Relaxed point defects in TiGe3O8 (P3121)

Each is one defect in a periodic cell, named by the atoms that it adds and removes. Nearby atoms may have rearranged, and its site needn't be the most stable one. Unless it was free, the lattice is the bulk crystal's, which may come from another functional.

One O vacancy (Ge18O47Ti6), relaxed in HSE06:
71
Lattice="-10.4509 0 0 5.2255 -9.0508 0 0 0 11.5793" pbc="T T T"
Ge 1.401 -6.557 0.038
Ti -1.198 -2.09 0.015
Ge -6.294 -2.514 0.141
O -4.32 -5.086 0.559
O -1.833 -0.527 0.64
O 0.828 -5.042 0.67
O -6.957 -1.095 0.908
O -3.671 -7.851 1.181
O 1.305 -7.727 1.325
O -1.201 -3.291 1.364
Ge -5.464 -4.339 1.666
Ge 2.37 -8.971 1.91
Ge -0.202 -4.56 2.001
Ti -8.001 -0.124 1.995
O -6.474 -5.568 2.41
O -3.885 -1.185 2.507
O -1.21 -5.852 2.572
O -9.173 -1.301 2.687
O -4.526 -3.826 3.066
O 3.388 -8.333 3.164
O -1.789 -8.463 3.326
O 0.806 -4.035 3.331
Ti -6.443 -6.766 3.777
Ge -3.86 -2.389 3.763
Ge -1.178 -6.954 3.927
Ge 1.38 -2.505 3.934
O -4.783 -7.035 4.419
O -7.398 -2.713 4.391
O -2.277 -2.67 4.423
O 0.438 -7.185 4.519
O -4.807 -1.848 5.125
O -2.144 -6.335 5.24
O 2.968 -6.288 5.171
O 0.432 -1.937 5.27
Ge -6.413 -2.126 5.714
Ge -3.786 -6.578 5.772
Ge 1.387 -6.556 5.841
Ti -1.271 -2.111 5.819
O -4.343 -5.032 6.35
O 0.795 -5.03 6.429
O -7.012 -0.639 6.377
O -1.919 -0.555 6.43
O -3.845 -7.784 7.03
O -6.435 -3.26 7.038
O 1.347 -7.688 7.171
O -1.218 -3.27 7.193
Ge -5.377 -4.495 7.644
Ge 2.323 -9.014 7.737
Ti -8.011 -0.024 7.739
Ge -0.182 -4.531 7.787
O -6.365 -5.768 8.29
O -1.214 -5.814 8.33
O -3.949 -1.228 8.321
O -8.875 -1.416 8.475
O 3.372 -8.485 9.02
O -4.393 -3.945 8.971
O -1.763 -8.403 9.057
O 0.831 -4.063 9.127
Ti -6.402 -6.944 9.65
Ge -3.853 -2.418 9.599
Ge -1.142 -6.909 9.678
Ge -8.932 -2.59 9.76
O -2.242 -2.614 10.223
O -4.726 -7.173 10.256
O 0.479 -7.137 10.254
O -7.379 -3.023 10.425
O -4.839 -1.916 10.942
O 3.017 -6.354 11.012
O -2.091 -6.299 11.004
O 0.49 -1.93 11.001
Ge -3.716 -6.601 11.556
